Relaxed crystal structures

Ba2SnP2 (Pnma), relaxed in r2SCAN+rVV10:
{"group": "Pnma", "cell": {"a": 9.927, "b": 4.194, "c": 16.709}, "sites": [["Ba", "4c", 0.6799, 0.75, 0.4359], ["Ba", "4c", 0.467, 0.75, 0.2385], ["Sn", "4c", 0.2098, 0.25, 0.3625], ["P", "4c", 0.7266, 0.25, 0.2918], ["P", "4c", 0.3569, 0.75, 0.4136]]}

Na2SnP2 (Pnma), relaxed in r2SCAN+rVV10:
{"group": "Pnma", "cell": {"a": 6.86, "b": 4.097, "c": 16.521}, "sites": [["Na", "4c", 0.7889, 0.75, 0.4414], ["Na", "4c", 0.5059, 0.75, 0.2926], ["Sn", "4c", 0.1565, 0.25, 0.3395], ["P", "4c", 0.7936, 0.25, 0.3063], ["P", "4c", 0.2463, 0.75, 0.4251]]}

Na2SnS2 (Pnma), relaxed in r2SCAN+rVV10:
{"group": "Pnma", "cell": {"a": 8.545, "b": 3.75, "c": 14.924}, "sites": [["Na", "4c", 0.6401, 0.75, 0.414], ["Na", "4c", 0.395, 0.75, 0.2616], ["Sn", "4c", 0.1115, 0.25, 0.3971], ["S", "4c", 0.6559, 0.25, 0.27], ["S", "4c", 0.3086, 0.75, 0.4413]]}

Na2SnSe2 (Pnma), relaxed in r2SCAN+rVV10:
{"group": "Pnma", "cell": {"a": 8.789, "b": 3.932, "c": 15.569}, "sites": [["Na", "4c", 0.6458, 0.75, 0.4136], ["Na", "4c", 0.3972, 0.75, 0.2635], ["Sn", "4c", 0.1088, 0.25, 0.3968], ["Se", "4c", 0.6581, 0.25, 0.2718], ["Se", "4c", 0.3091, 0.75, 0.4432]]}

Na2SnTe2 (Pnma), relaxed in r2SCAN+rVV10:
{"group": "Pnma", "cell": {"a": 9.144, "b": 4.269, "c": 16.785}, "sites": [["Na", "4c", 0.6576, 0.75, 0.4141], ["Na", "4c", 0.4068, 0.75, 0.2665], ["Sn", "4c", 0.1033, 0.25, 0.3928], ["Te", "4c", 0.6687, 0.25, 0.2757], ["Te", "4c", 0.3059, 0.75, 0.4443]]}

K2SnTe2 (Pnma), relaxed in r2SCAN+rVV10:
{"group": "Pnma", "cell": {"a": 10.489, "b": 4.46, "c": 18.188}, "sites": [["K", "4c", 0.6722, 0.75, 0.4239], ["K", "4c", 0.4506, 0.75, 0.2494], ["Sn", "4c", 0.1621, 0.25, 0.3755], ["Te", "4c", 0.7067, 0.25, 0.2789], ["Te", "4c", 0.329, 0.75, 0.425]]}

Na2SnSe2 (Pnma), relaxed in r2SCAN:
{"group": "Pnma", "cell": {"a": 8.916, "b": 3.958, "c": 15.692}, "sites": [["Na", "4c", 0.6441, 0.75, 0.4138], ["Na", "4c", 0.3981, 0.75, 0.2632], ["Sn", "4c", 0.1134, 0.25, 0.3957], ["Se", "4c", 0.6599, 0.25, 0.2718], ["Se", "4c", 0.3101, 0.75, 0.4424]]}

Sr2SnP2 (Pnma), relaxed in r2SCAN+rVV10:
{"group": "Pnma", "cell": {"a": 9.113, "b": 4.035, "c": 16.263}, "sites": [["Sr", "4c", 0.6731, 0.75, 0.4302], ["Sr", "4c", 0.433, 0.75, 0.252], ["Sn", "4c", 0.1603, 0.25, 0.3756], ["P", "4c", 0.6931, 0.25, 0.2862], ["P", "4c", 0.3308, 0.75, 0.4258]]}
